Relaxed surfaces of MnHfNi6 (P63/mmc)

Miller indices refer to the conventional cell with roughly a = 5.2 Å, c = 8.4 Å. A slab's termination, or an adsorbate's site, needn't be the most stable one. Unless it was free, the lattice is the bulk crystal's, which may come from another functional.

A (0001) slab (2 Hf, 2 Mn and 12 Ni atoms, net moment 11.9 μB), relaxed in r2SCAN with the first 8 atoms held:
16
Lattice="5.1339 0 0 -2.567 4.4461 0 0 0 21.2853" pbc="T T F"
Hf 2.567 1.482 6.134
Ni 0 1.47 6.358
Ni -1.294 3.711 6.358
Ni 1.294 3.711 6.358
Mn 0 0 8.345
Ni 2.567 0 8.345
Ni -1.283 2.223 8.345
Ni 1.283 2.223 8.345
Ni 1.336 0.771 10.412
Ni 3.798 0.771 10.412
Ni 2.567 2.904 10.412
Hf 0 2.964 10.499
Mn 0 0 12.418
Ni 2.567 0.039 12.506
Ni 1.317 2.204 12.506
Ni 3.817 2.204 12.506

A (0001) slab (2 Hf, 2 Mn and 12 Ni atoms, net moment 11.9 μB), relaxed in r2SCAN with the first 8 atoms held:
16
Lattice="5.1339 0 0 -2.567 4.4461 0 0 0 21.2853" pbc="T T F"
Mn 0 0 6.345
Ni 2.567 0.027 6.288
Ni 1.307 2.21 6.288
Ni 3.827 2.21 6.288
Ni 1.33 0.768 8.345
Ni 3.804 0.768 8.345
Ni 2.567 2.911 8.345
Hf 0 2.964 8.345
Mn 0 0 10.342
Ni 2.567 0.031 10.471
Ni 1.31 2.208 10.471
Ni 3.824 2.208 10.471
Ni 0 1.451 12.408
Ni -1.31 3.72 12.408
Ni 1.31 3.72 12.408
Hf 2.567 1.482 12.7

A (0001) slab with H added as an adsorbate (1 H, 2 Hf, 2 Mn and 12 Ni atoms, net moment 11.2 μB), relaxed in r2SCAN with the first 8 atoms held:
17
Lattice="5.1339 0 0 -2.567 4.4461 0 0 0 21.2853" pbc="T T F"
Hf 2.567 1.482 6.134
Ni 0 1.47 6.358
Ni -1.294 3.711 6.358
Ni 1.294 3.711 6.358
Mn 0 0 8.345
Ni 2.567 0 8.345
Ni -1.283 2.223 8.345
Ni 1.283 2.223 8.345
Ni 1.34 0.769 10.401
Ni 3.793 0.769 10.401
Ni 2.567 2.906 10.437
Hf 0 2.958 10.501
Mn 0 0.018 12.424
Ni 2.567 0.047 12.489
Ni 1.3 2.231 12.527
Ni 3.834 2.231 12.527
H 0 1.751 13.429

A (0001) slab with H added as an adsorbate (1 H, 2 Hf, 2 Mn and 12 Ni atoms, net moment 11 μB), relaxed in r2SCAN with the first 8 atoms held:
17
Lattice="5.1339 0 0 -2.567 4.4461 0 0 0 21.2853" pbc="T T F"
Mn 0 0 6.345
Ni 2.567 0.027 6.288
Ni 1.307 2.21 6.288
Ni 3.827 2.21 6.288
Ni 1.33 0.768 8.345
Ni 3.804 0.768 8.345
Ni 2.567 2.911 8.345
Hf 0 2.964 8.345
Mn 0 0 10.343
Ni 2.567 0.024 10.475
Ni 1.305 2.211 10.475
Ni 3.829 2.211 10.475
Ni 0 1.462 12.433
Ni -1.301 3.715 12.433
Ni 1.301 3.715 12.433
Hf 2.567 1.482 12.662
H 0 0 13.319

A (0001) slab with H added as an adsorbate (1 H, 2 Hf, 2 Mn and 12 Ni atoms, net moment 11.2 μB), relaxed in r2SCAN with the first 8 atoms held:
17
Lattice="5.1339 0 0 -2.567 4.4461 0 0 0 21.2853" pbc="T T F"
Mn 0 0 6.345
Ni 2.567 0.027 6.288
Ni 1.307 2.21 6.288
Ni 3.827 2.21 6.288
Ni 1.33 0.768 8.345
Ni 3.804 0.768 8.345
Ni 2.567 2.911 8.345
Hf 0 2.964 8.345
Mn 2.565 4.445 10.345
Ni 2.565 0.03 10.468
Ni 1.309 2.206 10.468
Ni 3.838 2.216 10.489
Ni -0.013 1.461 12.447
Ni -1.308 3.705 12.447
Ni 1.292 3.71 12.399
Hf 2.566 1.482 12.663
H 0.767 0.443 13.495

A (0001) slab with CO added as an adsorbate (1 C, 2 Hf, 2 Mn, 12 Ni and 1 O atoms, net moment 10.4 μB), relaxed in r2SCAN with the first 8 atoms held:
18
Lattice="5.1339 0 0 -2.567 4.4461 0 0 0 21.2853" pbc="T T F"
Mn 0 0 6.345
Ni 2.567 0.027 6.288
Ni 1.307 2.21 6.288
Ni 3.827 2.21 6.288
Ni 1.33 0.768 8.345
Ni 3.804 0.768 8.345
Ni 2.567 2.911 8.345
Hf 0 2.964 8.345
Mn 0 0.001 10.328
Ni 2.567 0.032 10.484
Ni 1.31 2.208 10.485
Ni 3.823 2.208 10.485
Ni -0.001 1.47 12.465
Ni -1.296 3.713 12.465
Ni 1.295 3.713 12.465
Hf 2.566 1.483 12.668
C 0 0.001 13.746
O -0.001 0.002 14.938
